Relaxed structures from a DFT study of these cases:
- the reaction O-H* + HfCl4 → O-HfCl3* + HCl on amorphous SiO2 with 4.1 OH per nm²
- HfCl4 adsorbed on amorphous SiO2 with 4.1 OH per nm²

They can include metastable forms and reference structures, such as a clean host or a free molecule. Learned potentials proposed many of the starting structures, and made any amorphous part.

A slab (Cl4H12HfO60Si29), relaxed in r2SCAN+rVV10 with the first 34 atoms held:
106
Lattice="12.0481 0 0 -0.1842 12.0409 0 0 0 30" pbc="T T F"
H 6.495 8.504 6
H 1.397 2.37 6.221
H 5.891 4.253 6.189
H 11.44 11.547 6.236
O 0.269 11.59 6.618
O 0.771 2.226 6.933
O 8.161 3.645 7.092
H 10.634 4.226 7.212
Si 6.606 3.958 7.436
Si 6.571 8.685 7.449
Si 0.771 0.764 7.654
O 7.192 10.182 7.744
H 2.94 4.14 7.884
Si 9.444 3.98 8.027
O 5.941 2.668 8.148
O 7.549 7.546 8.092
O 5.076 8.57 8.086
O 2.237 0.405 8.21
O 6.488 5.182 8.481
O 9.145 0.083 8.704
O 11.695 0.874 8.784
O 9.067 5.368 8.81
O 3.884 10.753 8.875
O 9.703 2.679 8.951
Si 7.654 6.183 8.968
Si 7.948 10.878 9
Si 3.326 0.06 9.346
Si 10.2 1.178 9.301
Si 4.285 9.267 9.312
O 8.806 9.659 9.647
O 2.968 8.441 9.835
O 6.863 11.426 10.101
O 5.329 9.28 10.562
O 2.308 11.819 10.685
Si 3.016 4.294 9.327
O 3.039 5.89 9.467
O 4.476 1.16 9.661
Si 5.362 2.515 9.664
O 4.38 3.742 9.989
O 1.804 3.579 10.131
O 7.319 6.423 10.534
Si 2.855 7.02 10.574
O 6.536 2.645 10.786
O 10.36 1.104 10.902
Si 9.185 9.501 11.218
O 1.404 6.775 11.255
O 10.665 10.032 11.485
O 11.756 3.269 11.565
O 4.132 7.049 11.594
O 9.063 3.212 11.711
Si 1.325 3.303 11.659
O 9.015 7.979 11.709
Si 7.102 11.52 11.712
Si 10.459 2.378 11.907
Si 7.691 7.083 11.945
Si 4.969 8.411 11.929
O 7.977 0.891 11.997
Si 7.636 2.468 11.963
Si 1.988 0.281 12.129
O 8.136 10.355 12.109
O 1.976 1.912 12.209
O 0.298 11.822 12.328
O 6.428 7.976 12.514
O 1.754 4.566 12.606
Si 1.175 6.091 12.717
Si 11.413 10.606 12.798
O 5.864 11.416 12.764
O 4.036 9.276 12.914
O 8.041 6.052 13.134
O 11.706 6.036 13.301
O 2.695 11.574 13.251
O 10.649 1.879 13.423
O 0.201 9.345 13.357
O 7.183 2.828 13.473
O 1.91 7.172 13.694
O 10.359 11.266 13.843
Si 3.312 10.262 13.985
H 7.36 8.367 14.268
Si 1.087 8.425 14.363
Si 5.809 11.491 14.408
Si 10.262 0.709 14.468
O 8.663 0.853 14.738
Si 8.305 6.391 14.702
Si 7.43 1.94 14.833
O 6.145 0.947 14.946
Si 11.42 6.243 14.918
O 7.995 8.016 14.92
O 2.233 9.45 14.883
O 7.02 10.52 15.017
O 4.457 10.848 14.953
H 7.896 10.949 14.952
O 9.823 6.155 15.126
O 0.019 7.688 15.347
O 7.316 5.509 15.629
O 11.152 1.004 15.778
O 0.118 5.12 15.795
H 11.795 4.24 15.892
H 7.47 3.835 16.026
H 6.55 5.983 15.994
O 7.65 2.878 16.097
Cl 5.275 7.971 16.112
H 11.012 0.433 16.54
Cl 9.45 10.196 16.748
Hf 7.285 9.131 16.857
Cl 6.218 10.664 18.225
Cl 8.021 7.423 18.251

A slab (Cl4H12HfO60Si29), relaxed in r2SCAN+rVV10 with the first 34 atoms held:
106
Lattice="12.0481 0 0 -0.1842 12.0409 0 0 0 30" pbc="T T F"
H 6.495 8.504 6
H 1.397 2.37 6.221
H 5.891 4.253 6.189
H 11.44 11.547 6.236
O 0.269 11.59 6.618
O 0.771 2.226 6.933
O 8.161 3.645 7.092
H 10.634 4.226 7.212
Si 6.606 3.958 7.436
Si 6.571 8.685 7.449
Si 0.771 0.764 7.654
O 7.192 10.182 7.744
H 2.94 4.14 7.884
Si 9.444 3.98 8.027
O 5.941 2.668 8.148
O 7.549 7.546 8.092
O 5.076 8.57 8.086
O 2.237 0.405 8.21
O 6.488 5.182 8.481
O 9.145 0.083 8.704
O 11.695 0.874 8.784
O 9.067 5.368 8.81
O 3.884 10.753 8.875
O 9.703 2.679 8.951
Si 7.654 6.183 8.968
Si 7.948 10.878 9
Si 3.326 0.06 9.346
Si 10.2 1.178 9.301
Si 4.285 9.267 9.312
O 8.806 9.659 9.647
O 2.968 8.441 9.835
O 6.863 11.426 10.101
O 5.329 9.28 10.562
O 2.308 11.819 10.685
Si 3.01 4.296 9.331
O 3.006 5.892 9.463
O 4.472 1.165 9.662
Si 5.362 2.518 9.668
O 4.381 3.749 9.987
O 1.805 3.593 10.16
O 7.313 6.423 10.532
Si 2.85 7.022 10.576
O 6.526 2.635 10.812
O 10.338 1.081 10.903
Si 9.203 9.471 11.213
O 1.41 6.792 11.288
O 10.696 9.978 11.489
O 11.731 3.255 11.556
O 4.137 7.03 11.577
Si 1.298 3.307 11.675
O 8.994 7.959 11.715
Si 7.106 11.482 11.705
O 9.051 3.174 11.761
Si 10.454 2.344 11.92
Si 4.958 8.405 11.914
Si 7.615 2.446 12
Si 7.647 7.086 11.96
Si 2.012 0.281 12.142
O 7.931 0.866 12.064
O 8.198 10.373 12.099
O 1.957 1.914 12.22
O 0.334 11.784 12.362
O 6.405 8.003 12.494
O 1.68 4.572 12.649
O 5.864 11.281 12.72
Si 1.172 6.122 12.752
Si 11.439 10.563 12.799
O 3.961 9.255 12.854
O 7.921 6.031 13.149
O 11.702 6.158 13.34
O 0.252 9.309 13.345
O 2.763 11.62 13.268
O 10.704 1.806 13.411
O 7.175 2.797 13.528
O 1.96 7.162 13.734
O 10.376 11.203 13.864
Si 3.366 10.277 13.962
Si 1.177 8.456 14.372
Si 5.95 11.265 14.372
Si 10.33 0.661 14.49
H 8.03 10.441 14.596
Si 8.237 6.424 14.704
O 9.689 7.162 14.725
O 8.768 0.935 14.842
Si 7.409 1.82 14.818
Si 11.196 6.62 14.833
O 6.22 0.75 14.876
O 2.286 9.496 14.892
O 7.126 10.267 14.884
O 4.57 10.682 14.941
H 7.019 8.272 15.189
O 7.105 7.327 15.382
O 0.137 7.777 15.424
O 8.382 5.035 15.561
O 11.258 0.734 15.797
O 11.149 5.329 15.824
H 7.606 3.741 15.912
H 9.27 4.899 15.943
O 7.353 2.79 16.14
H 11.04 1.382 16.478
H 11.802 5.201 16.514
Cl 9.939 3.023 17.784
Cl 6.974 0.299 17.97
Hf 7.698 2.467 18.395
Cl 6.163 4.201 18.568
Cl 8.164 2.21 20.652

A slab (Cl4H12HfO60Si29), relaxed in r2SCAN+rVV10 with the first 34 atoms held:
106
Lattice="12.0481 0 0 -0.1842 12.0409 0 0 0 30" pbc="T T F"
H 6.495 8.504 6
H 1.397 2.37 6.221
H 5.891 4.253 6.189
H 11.44 11.547 6.236
O 0.269 11.59 6.618
O 0.771 2.226 6.933
O 8.161 3.645 7.092
H 10.634 4.226 7.212
Si 6.606 3.958 7.436
Si 6.571 8.685 7.449
Si 0.771 0.764 7.654
O 7.192 10.182 7.744
H 2.94 4.14 7.884
Si 9.444 3.98 8.027
O 5.941 2.668 8.148
O 7.549 7.546 8.092
O 5.076 8.57 8.086
O 2.237 0.405 8.21
O 6.488 5.182 8.481
O 9.145 0.083 8.704
O 11.695 0.874 8.784
O 9.067 5.368 8.81
O 3.884 10.753 8.875
O 9.703 2.679 8.951
Si 7.654 6.183 8.968
Si 7.948 10.878 9
Si 3.326 0.06 9.346
Si 10.2 1.178 9.301
Si 4.285 9.267 9.312
O 8.806 9.659 9.647
O 2.968 8.441 9.835
O 6.863 11.426 10.101
O 5.329 9.28 10.562
O 2.308 11.819 10.685
Si 3.015 4.299 9.331
O 3.002 5.894 9.463
O 4.471 1.166 9.662
Si 5.363 2.519 9.668
O 4.39 3.756 9.984
O 1.816 3.585 10.156
O 7.331 6.413 10.537
Si 2.846 7.022 10.579
O 6.532 2.628 10.805
O 10.355 1.094 10.901
Si 9.204 9.484 11.213
O 1.409 6.79 11.296
O 11.742 3.278 11.54
O 10.687 10.013 11.492
O 4.138 7.031 11.571
Si 1.311 3.314 11.675
O 9.013 7.97 11.715
Si 7.112 11.497 11.703
O 9.058 3.19 11.752
Si 10.468 2.368 11.905
Si 4.962 8.396 11.915
O 7.976 0.868 12.026
Si 7.629 2.442 11.984
Si 7.665 7.096 11.95
Si 2.02 0.284 12.145
O 8.179 10.365 12.105
O 1.956 1.915 12.218
O 0.345 11.783 12.386
O 6.422 8.005 12.479
O 1.698 4.574 12.645
O 5.877 11.355 12.741
Si 1.18 6.117 12.766
Si 11.438 10.569 12.811
O 3.993 9.259 12.87
O 7.976 6.073 13.167
O 2.784 11.624 13.26
O 10.725 1.835 13.397
O 11.706 6.134 13.359
O 0.218 9.301 13.361
O 7.187 2.768 13.513
O 1.952 7.179 13.733
O 10.373 11.215 13.88
Si 3.369 10.277 13.964
Si 1.16 8.452 14.385
Si 5.94 11.31 14.389
Si 10.35 0.697 14.468
H 8.032 10.527 14.562
Cl 4.903 5.553 14.685
Si 8.218 6.509 14.705
O 8.782 0.926 14.814
Si 7.439 1.839 14.834
Si 11.251 6.532 14.886
O 9.716 7.054 14.861
O 2.261 9.521 14.877
O 7.144 10.306 14.874
O 4.571 10.704 14.946
O 6.246 0.766 14.972
H 7.124 8.592 15.121
O 7.142 7.617 15.274
O 0.122 7.773 15.436
O 11.302 0.94 15.743
H 7.817 4.385 15.761
O 11.396 5.193 15.77
O 7.797 5.38 15.794
O 7.515 2.847 16.103
H 11.325 0.309 16.464
H 6.751 2.995 16.691
H 11.345 5.234 16.727
Hf 5.904 6.371 16.731
Cl 4.206 7.902 17.176
Cl 5.438 4.351 17.901
Cl 7.449 7.209 18.341

A slab (Cl4H12HfO60Si29), relaxed in r2SCAN+rVV10 with the first 34 atoms held:
106
Lattice="12.0481 0 0 -0.1842 12.0409 0 0 0 30" pbc="T T F"
H 6.495 8.504 6
H 1.397 2.37 6.221
H 5.891 4.253 6.189
H 11.44 11.547 6.236
O 0.269 11.59 6.618
O 0.771 2.226 6.933
O 8.161 3.645 7.092
H 10.634 4.226 7.212
Si 6.606 3.958 7.436
Si 6.571 8.685 7.449
Si 0.771 0.764 7.654
O 7.192 10.182 7.744
H 2.94 4.14 7.884
Si 9.444 3.98 8.027
O 5.941 2.668 8.148
O 7.549 7.546 8.092
O 5.076 8.57 8.086
O 2.237 0.405 8.21
O 6.488 5.182 8.481
O 9.145 0.083 8.704
O 11.695 0.874 8.784
O 9.067 5.368 8.81
O 3.884 10.753 8.875
O 9.703 2.679 8.951
Si 7.654 6.183 8.968
Si 7.948 10.878 9
Si 3.326 0.06 9.346
Si 10.2 1.178 9.301
Si 4.285 9.267 9.312
O 8.806 9.659 9.647
O 2.968 8.441 9.835
O 6.863 11.426 10.101
O 5.329 9.28 10.562
O 2.308 11.819 10.685
Si 3.024 4.301 9.328
O 3.026 5.897 9.455
O 4.469 1.164 9.656
Si 5.36 2.513 9.662
O 4.392 3.751 9.988
O 1.816 3.601 10.149
O 7.324 6.421 10.535
Si 2.848 7.02 10.571
O 6.536 2.599 10.785
O 10.352 1.095 10.904
Si 9.192 9.476 11.22
O 1.395 6.785 11.257
O 11.737 3.29 11.521
O 10.66 10.027 11.541
O 4.126 7.032 11.582
O 9.048 3.194 11.689
Si 1.305 3.324 11.664
O 9.001 7.962 11.723
Si 7.1 11.491 11.701
Si 10.457 2.389 11.886
Si 4.96 8.4 11.915
Si 7.633 2.441 11.962
Si 7.658 7.075 11.967
Si 2.001 0.287 12.142
O 7.958 0.859 12.078
O 8.159 10.353 12.104
O 1.938 1.92 12.203
O 0.32 11.805 12.402
O 6.405 7.98 12.498
O 1.684 4.591 12.633
Si 1.167 6.139 12.736
O 5.845 11.305 12.698
O 3.979 9.26 12.863
Si 11.37 10.636 12.863
O 7.961 6.019 13.149
O 2.762 11.625 13.259
O 10.676 1.908 13.401
O 11.712 6.136 13.36
O 7.195 2.829 13.468
O 0.131 9.377 13.476
O 1.93 7.233 13.679
O 10.272 11.335 13.874
Si 3.365 10.285 13.959
Cl 4.257 3.359 14.232
Si 5.956 11.255 14.344
Si 1.138 8.484 14.39
H 7.994 10.326 14.381
Si 10.295 0.802 14.513
Si 8.269 6.348 14.719
Si 7.338 1.924 14.811
O 9.722 7.071 14.812
O 7.143 10.258 14.83
O 6.282 0.726 14.861
Si 11.24 6.552 14.88
O 2.274 9.514 14.881
O 4.572 10.703 14.935
O 8.799 1.236 15.009
H 7.014 8.175 15.189
O 7.13 7.24 15.405
O 8.399 4.93 15.54
O 0.167 7.729 15.455
O 11.324 0.808 15.752
H 9.274 4.812 15.943
O 11.23 5.256 15.868
O 6.838 2.915 16.036
H 7.341 3.778 16.014
H 0.017 4.931 16.227
H 11.439 1.589 16.295
Hf 4.571 3.323 16.548
Cl 2.294 3.867 16.985
Cl 5.497 5.18 17.589
Cl 4.612 1.307 17.691

A slab (Cl4H12HfO60Si29), relaxed in r2SCAN+rVV10 with the first 34 atoms held:
106
Lattice="12.0481 0 0 -0.1842 12.0409 0 0 0 30" pbc="T T F"
H 6.495 8.504 6
H 1.397 2.37 6.221
H 5.891 4.253 6.189
H 11.44 11.547 6.236
O 0.269 11.59 6.618
O 0.771 2.226 6.933
O 8.161 3.645 7.092
H 10.634 4.226 7.212
Si 6.606 3.958 7.436
Si 6.571 8.685 7.449
Si 0.771 0.764 7.654
O 7.192 10.182 7.744
H 2.94 4.14 7.884
Si 9.444 3.98 8.027
O 5.941 2.668 8.148
O 7.549 7.546 8.092
O 5.076 8.57 8.086
O 2.237 0.405 8.21
O 6.488 5.182 8.481
O 9.145 0.083 8.704
O 11.695 0.874 8.784
O 9.067 5.368 8.81
O 3.884 10.753 8.875
O 9.703 2.679 8.951
Si 7.654 6.183 8.968
Si 7.948 10.878 9
Si 3.326 0.06 9.346
Si 10.2 1.178 9.301
Si 4.285 9.267 9.312
O 8.806 9.659 9.647
O 2.968 8.441 9.835
O 6.863 11.426 10.101
O 5.329 9.28 10.562
O 2.308 11.819 10.685
Si 3.019 4.299 9.328
O 3.023 5.895 9.457
O 4.468 1.164 9.658
Si 5.358 2.513 9.659
O 4.385 3.746 9.99
O 1.808 3.601 10.148
O 7.318 6.425 10.533
Si 2.852 7.021 10.57
O 6.541 2.61 10.772
O 10.344 1.088 10.904
Si 9.195 9.479 11.22
O 1.4 6.789 11.261
O 11.732 3.276 11.533
O 10.665 10.029 11.534
O 4.131 7.031 11.581
O 9.047 3.182 11.717
Si 1.299 3.32 11.662
O 9.009 7.959 11.713
Si 7.098 11.476 11.713
Si 10.454 2.369 11.902
Si 4.962 8.402 11.914
Si 7.621 2.439 11.96
Si 7.662 7.087 11.959
Si 2.002 0.29 12.136
O 7.934 0.859 12.083
O 8.165 10.349 12.095
O 1.947 1.923 12.206
O 0.325 11.804 12.387
O 6.408 7.984 12.5
O 1.683 4.587 12.632
Si 1.173 6.135 12.733
O 5.855 11.273 12.728
O 3.968 9.254 12.858
Si 11.379 10.633 12.853
O 7.968 6.019 13.133
O 2.755 11.629 13.262
O 10.687 1.877 13.409
O 11.716 6.138 13.357
O 0.155 9.368 13.444
O 7.144 2.843 13.453
O 1.939 7.218 13.688
O 10.341 11.33 13.91
Si 3.362 10.286 13.951
Cl 4.206 3.431 14.379
Si 1.144 8.479 14.376
Si 5.953 11.268 14.383
Si 10.264 0.79 14.53
Si 8.304 6.291 14.697
Si 7.31 1.928 14.788
O 9.72 7.07 14.804
O 6.224 0.76 14.858
Si 11.243 6.56 14.872
O 2.268 9.516 14.88
O 4.552 10.704 14.939
O 8.758 1.237 14.959
H 7.187 9.478 14.969
O 7.207 10.443 14.952
O 7.146 7.217 15.344
O 0.164 7.74 15.446
O 8.486 4.871 15.503
H 9.392 4.735 15.838
O 11.133 0.982 15.877
O 11.209 5.265 15.861
H 11.919 0.454 16.018
O 6.87 2.939 16.031
H 7.437 3.763 16.003
H 6.682 6.889 16.124
H -0.03 4.844 16.17
Hf 4.702 3.424 16.652
Cl 2.537 4.136 17.276
Cl 5.789 5.295 17.619
Cl 4.684 1.398 17.772

A slab (Cl4H12HfO60Si29), relaxed in r2SCAN+rVV10 with the first 34 atoms held:
106
Lattice="12.0481 0 0 -0.1842 12.0409 0 0 0 30" pbc="T T F"
H 6.495 8.504 6
H 1.397 2.37 6.221
H 5.891 4.253 6.189
H 11.44 11.547 6.236
O 0.269 11.59 6.618
O 0.771 2.226 6.933
O 8.161 3.645 7.092
H 10.634 4.226 7.212
Si 6.606 3.958 7.436
Si 6.571 8.685 7.449
Si 0.771 0.764 7.654
O 7.192 10.182 7.744
H 2.94 4.14 7.884
Si 9.444 3.98 8.027
O 5.941 2.668 8.148
O 7.549 7.546 8.092
O 5.076 8.57 8.086
O 2.237 0.405 8.21
O 6.488 5.182 8.481
O 9.145 0.083 8.704
O 11.695 0.874 8.784
O 9.067 5.368 8.81
O 3.884 10.753 8.875
O 9.703 2.679 8.951
Si 7.654 6.183 8.968
Si 7.948 10.878 9
Si 3.326 0.06 9.346
Si 10.2 1.178 9.301
Si 4.285 9.267 9.312
O 8.806 9.659 9.647
O 2.968 8.441 9.835
O 6.863 11.426 10.101
O 5.329 9.28 10.562
O 2.308 11.819 10.685
Si 3.013 4.295 9.33
O 3.024 5.892 9.446
O 4.474 1.162 9.659
Si 5.362 2.514 9.669
O 4.382 3.745 9.989
O 1.804 3.602 10.16
O 7.315 6.42 10.532
Si 2.858 7.016 10.563
O 6.519 2.616 10.823
O 10.321 1.08 10.905
Si 9.207 9.472 11.212
O 1.412 6.784 11.256
O 11.721 3.249 11.539
O 10.689 9.998 11.501
O 4.143 7.02 11.567
Si 1.289 3.31 11.672
O 8.999 7.959 11.711
Si 7.1 11.472 11.703
O 9.03 3.167 11.771
Si 10.442 2.347 11.919
Si 4.956 8.398 11.91
Si 7.599 2.435 12.02
Si 7.651 7.086 11.957
Si 2.01 0.282 12.144
O 7.912 0.852 12.104
O 8.194 10.365 12.1
O 1.955 1.918 12.215
O 0.327 11.799 12.377
O 6.406 7.998 12.49
O 1.654 4.58 12.644
Si 1.154 6.135 12.724
O 5.849 11.236 12.696
O 3.946 9.239 12.843
Si 11.413 10.594 12.82
O 7.937 6.034 13.149
O 11.67 6.206 13.268
O 2.764 11.613 13.266
O 10.689 1.831 13.416
O 0.211 9.341 13.386
O 7.152 2.791 13.549
O 1.934 7.182 13.703
O 10.33 11.25 13.862
Si 3.357 10.26 13.956
Si 5.954 11.208 14.342
Si 1.153 8.46 14.376
H 8.024 10.345 14.449
Si 10.329 0.705 14.519
Si 8.242 6.449 14.699
O 9.689 7.188 14.722
O 6.241 0.688 14.844
Si 7.381 1.815 14.842
Si 11.193 6.614 14.785
O 7.153 10.235 14.85
O 8.794 1.056 14.948
O 2.275 9.491 14.889
O 4.576 10.644 14.929
H 7.057 8.289 15.261
O 7.102 7.328 15.378
O 0.123 7.755 15.418
H 9.355 4.738 15.534
O 8.421 5.04 15.563
O 11.221 5.216 15.611
O 11.307 0.74 15.788
O 7.066 2.695 16.204
H 6.131 2.986 16.223
H 11.128 1.404 16.465
H 11.278 5.178 16.572
Cl 5.552 5.014 17.028
Cl 9.866 3.126 17.464
Hf 7.753 4.325 17.68
Cl 8.653 6.324 18.478
Cl 7.11 3.209 19.606

A slab (H12O60Si29), relaxed in r2SCAN+rVV10 with the first 34 atoms held:
101
Lattice="12.0481 0 0 -0.1842 12.0409 0 0 0 30" pbc="T T F"
H 6.495 8.504 6
H 1.397 2.37 6.221
H 5.891 4.253 6.189
H 11.44 11.547 6.236
O 0.269 11.59 6.618
O 0.771 2.226 6.933
O 8.161 3.645 7.092
H 10.634 4.226 7.212
Si 6.606 3.958 7.436
Si 6.571 8.685 7.449
Si 0.771 0.764 7.654
O 7.192 10.182 7.744
H 2.94 4.14 7.884
Si 9.444 3.98 8.027
O 5.941 2.668 8.148
O 7.549 7.546 8.092
O 5.076 8.57 8.086
O 2.237 0.405 8.21
O 6.488 5.182 8.481
O 9.145 0.083 8.704
O 11.695 0.874 8.784
O 9.067 5.368 8.81
O 3.884 10.753 8.875
O 9.703 2.679 8.951
Si 7.654 6.183 8.968
Si 7.948 10.878 9
Si 3.326 0.06 9.346
Si 10.2 1.178 9.301
Si 4.285 9.267 9.312
O 8.806 9.659 9.647
O 2.968 8.441 9.835
O 6.863 11.426 10.101
O 5.329 9.28 10.562
O 2.308 11.819 10.685
Si 3.026 4.29 9.323
O 3.036 5.886 9.447
O 4.472 1.162 9.66
Si 5.365 2.512 9.664
O 4.391 3.746 9.991
O 1.818 3.565 10.126
O 7.337 6.413 10.543
Si 2.857 7.013 10.557
O 6.543 2.621 10.782
O 10.364 1.106 10.902
O 1.404 6.766 11.233
Si 9.17 9.492 11.225
O 11.759 3.281 11.545
O 10.641 10.046 11.518
Si 1.329 3.297 11.65
O 4.129 7.03 11.576
O 9.058 3.205 11.722
O 9.013 7.972 11.707
Si 7.088 11.514 11.71
Si 10.464 2.389 11.894
Si 4.972 8.391 11.915
O 7.985 0.875 12.022
Si 7.633 2.45 11.966
Si 7.688 7.076 11.97
Si 1.99 0.27 12.135
O 8.119 10.349 12.109
O 1.964 1.903 12.214
O 0.301 11.809 12.361
O 6.409 7.95 12.506
O 1.765 4.56 12.597
Si 1.186 6.086 12.694
O 5.828 11.423 12.728
Si 11.393 10.609 12.828
O 4.015 9.245 12.893
O 8.046 6.052 13.168
O 11.719 6.033 13.277
O 2.708 11.57 13.258
O 10.687 1.891 13.408
O 0.176 9.347 13.393
O 7.158 2.814 13.468
O 1.917 7.173 13.67
O 10.353 11.278 13.903
Si 3.332 10.248 13.97
Si 1.093 8.415 14.357
Si 5.871 11.416 14.384
Si 10.282 0.756 14.473
Si 8.372 6.49 14.706
O 8.712 0.95 14.81
Si 7.398 1.94 14.837
H 7.571 8.675 14.827
H 7.964 10.746 14.756
O 6.177 0.877 14.947
Si 11.451 6.21 14.898
O 2.244 9.439 14.877
O 7.063 10.439 14.908
O 4.506 10.77 14.94
O 8.32 8.074 14.962
O 9.871 6.062 15.125
O 0.044 7.659 15.353
O 7.308 5.649 15.63
H 11.947 4.183 15.732
O 11.227 1.041 15.758
O 0.201 5.095 15.753
H 7.373 3.888 15.905
O 7.481 2.935 16.084
H 11.173 0.46 16.518
H 7.112 6.035 16.488

A slab (H12O60Si29), relaxed in r2SCAN+rVV10 with the first 34 atoms held:
101
Lattice="12.0481 0 0 -0.1842 12.0409 0 0 0 30" pbc="T T F"
H 6.495 8.504 6
H 1.397 2.37 6.221
H 5.891 4.253 6.189
H 11.44 11.547 6.236
O 0.269 11.59 6.618
O 0.771 2.226 6.933
O 8.161 3.645 7.092
H 10.634 4.226 7.212
Si 6.606 3.958 7.436
Si 6.571 8.685 7.449
Si 0.771 0.764 7.654
O 7.192 10.182 7.744
H 2.94 4.14 7.884
Si 9.444 3.98 8.027
O 5.941 2.668 8.148
O 7.549 7.546 8.092
O 5.076 8.57 8.086
O 2.237 0.405 8.21
O 6.488 5.182 8.481
O 9.145 0.083 8.704
O 11.695 0.874 8.784
O 9.067 5.368 8.81
O 3.884 10.753 8.875
O 9.703 2.679 8.951
Si 7.654 6.183 8.968
Si 7.948 10.878 9
Si 3.326 0.06 9.346
Si 10.2 1.178 9.301
Si 4.285 9.267 9.312
O 8.806 9.659 9.647
O 2.968 8.441 9.835
O 6.863 11.426 10.101
O 5.329 9.28 10.562
O 2.308 11.819 10.685
Si 3.025 4.289 9.323
O 3.035 5.886 9.446
O 4.472 1.162 9.66
Si 5.365 2.512 9.664
O 4.39 3.746 9.991
O 1.816 3.564 10.125
O 7.338 6.413 10.543
Si 2.856 7.013 10.556
O 6.541 2.623 10.783
O 10.363 1.105 10.902
O 1.403 6.766 11.232
Si 9.17 9.494 11.225
O 11.758 3.278 11.546
O 10.64 10.049 11.522
Si 1.329 3.295 11.649
O 4.129 7.029 11.575
O 9.057 3.205 11.721
O 9.014 7.974 11.708
Si 7.087 11.514 11.71
Si 10.463 2.388 11.893
Si 4.972 8.39 11.914
O 7.982 0.876 12.021
Si 7.632 2.451 11.967
Si 7.688 7.077 11.97
Si 1.99 0.269 12.135
O 8.12 10.351 12.11
O 1.965 1.902 12.214
O 0.3 11.811 12.361
O 6.409 7.95 12.505
O 1.764 4.559 12.595
Si 1.184 6.084 12.692
O 5.827 11.42 12.729
Si 11.395 10.61 12.831
O 4.014 9.243 12.892
O 8.047 6.057 13.169
O 11.717 6.031 13.273
O 2.706 11.567 13.26
O 10.682 1.89 13.407
O 0.178 9.346 13.392
O 7.158 2.813 13.47
O 1.916 7.169 13.67
O 10.359 11.278 13.911
Si 3.331 10.244 13.97
Si 1.092 8.411 14.356
Si 5.869 11.412 14.385
Si 10.28 0.756 14.475
Si 8.368 6.484 14.711
O 8.708 0.942 14.809
Si 7.396 1.936 14.837
H 7.568 8.676 14.843
H 7.962 10.754 14.77
O 6.174 0.875 14.947
Si 11.448 6.206 14.894
O 2.245 9.432 14.877
O 7.062 10.437 14.91
O 4.505 10.766 14.94
O 8.306 8.064 14.988
O 9.868 6.056 15.123
O 0.041 7.655 15.349
O 7.31 5.63 15.633
H 11.935 4.182 15.739
O 0.2 5.09 15.747
O 11.219 1.059 15.76
H 7.385 3.882 15.919
O 7.484 2.926 16.088
H 11.147 0.506 16.539
H 7.048 6.047 16.457

A slab (Cl3H11HfO60Si29), relaxed in r2SCAN+rVV10 with the first 34 atoms held:
104
Lattice="12.0481 0 0 -0.1842 12.0409 0 0 0 30" pbc="T T F"
H 6.495 8.504 6
H 1.397 2.37 6.221
H 5.891 4.253 6.189
H 11.44 11.547 6.236
O 0.269 11.59 6.618
O 0.771 2.226 6.933
O 8.161 3.645 7.092
H 10.634 4.226 7.212
Si 6.606 3.958 7.436
Si 6.571 8.685 7.449
Si 0.771 0.764 7.654
O 7.192 10.182 7.744
H 2.94 4.14 7.884
Si 9.444 3.98 8.027
O 5.941 2.668 8.148
O 7.549 7.546 8.092
O 5.076 8.57 8.086
O 2.237 0.405 8.21
O 6.488 5.182 8.481
O 9.145 0.083 8.704
O 11.695 0.874 8.784
O 9.067 5.368 8.81
O 3.884 10.753 8.875
O 9.703 2.679 8.951
Si 7.654 6.183 8.968
Si 7.948 10.878 9
Si 3.326 0.06 9.346
Si 10.2 1.178 9.301
Si 4.285 9.267 9.312
O 8.806 9.659 9.647
O 2.968 8.441 9.835
O 6.863 11.426 10.101
O 5.329 9.28 10.562
O 2.308 11.819 10.685
Si 3.023 4.288 9.323
O 3.03 5.885 9.443
O 4.475 1.161 9.66
Si 5.366 2.513 9.666
O 4.39 3.746 9.991
O 1.815 3.562 10.124
O 7.345 6.417 10.547
Si 2.849 7.011 10.554
O 6.541 2.617 10.79
O 10.355 1.102 10.901
O 1.397 6.767 11.23
Si 9.172 9.484 11.223
O 11.753 3.273 11.54
O 10.638 10.044 11.507
Si 1.323 3.296 11.649
O 4.126 7.023 11.57
O 9.055 3.198 11.741
O 9.005 7.975 11.733
Si 7.088 11.523 11.701
Si 10.464 2.378 11.905
Si 4.959 8.387 11.909
O 7.984 0.872 12.023
Si 7.628 2.45 11.984
Si 7.674 7.077 11.983
Si 1.991 0.273 12.134
O 8.103 10.334 12.121
O 1.964 1.905 12.211
O 0.306 11.802 12.346
O 6.4 7.966 12.499
O 1.757 4.561 12.591
Si 1.177 6.086 12.693
O 5.833 11.405 12.722
Si 11.396 10.608 12.819
O 3.996 9.246 12.874
O 8.014 6.068 13.194
O 11.71 6.036 13.274
O 2.713 11.578 13.259
O 10.7 1.871 13.408
O 0.175 9.34 13.378
O 7.139 2.794 13.484
O 1.913 7.172 13.666
O 10.342 11.271 13.868
H 7.591 10.056 13.952
Si 3.32 10.242 13.96
Si 1.087 8.413 14.353
Si 5.856 11.417 14.37
Si 10.284 0.736 14.48
O 7.15 10.417 14.75
O 8.721 0.964 14.806
Si 8.312 6.452 14.752
Si 7.407 1.927 14.86
Si 11.434 6.217 14.895
O 2.239 9.437 14.869
O 4.513 10.745 14.922
O 6.194 0.842 14.963
O 9.851 6.126 15.113
O 8.039 8.012 15.063
O 0.042 7.658 15.346
O 7.325 5.526 15.666
O 11.237 1.014 15.753
H 11.869 4.192 15.787
O 0.16 5.09 15.751
H 7.372 3.859 15.952
O 7.455 2.898 16.118
H 11.13 0.449 16.523
Hf 7.846 9.296 16.545
H 7.189 5.895 16.553
Cl 9.968 10.129 16.997
Cl 6.281 10.725 17.572
Cl 7.559 7.553 18.119
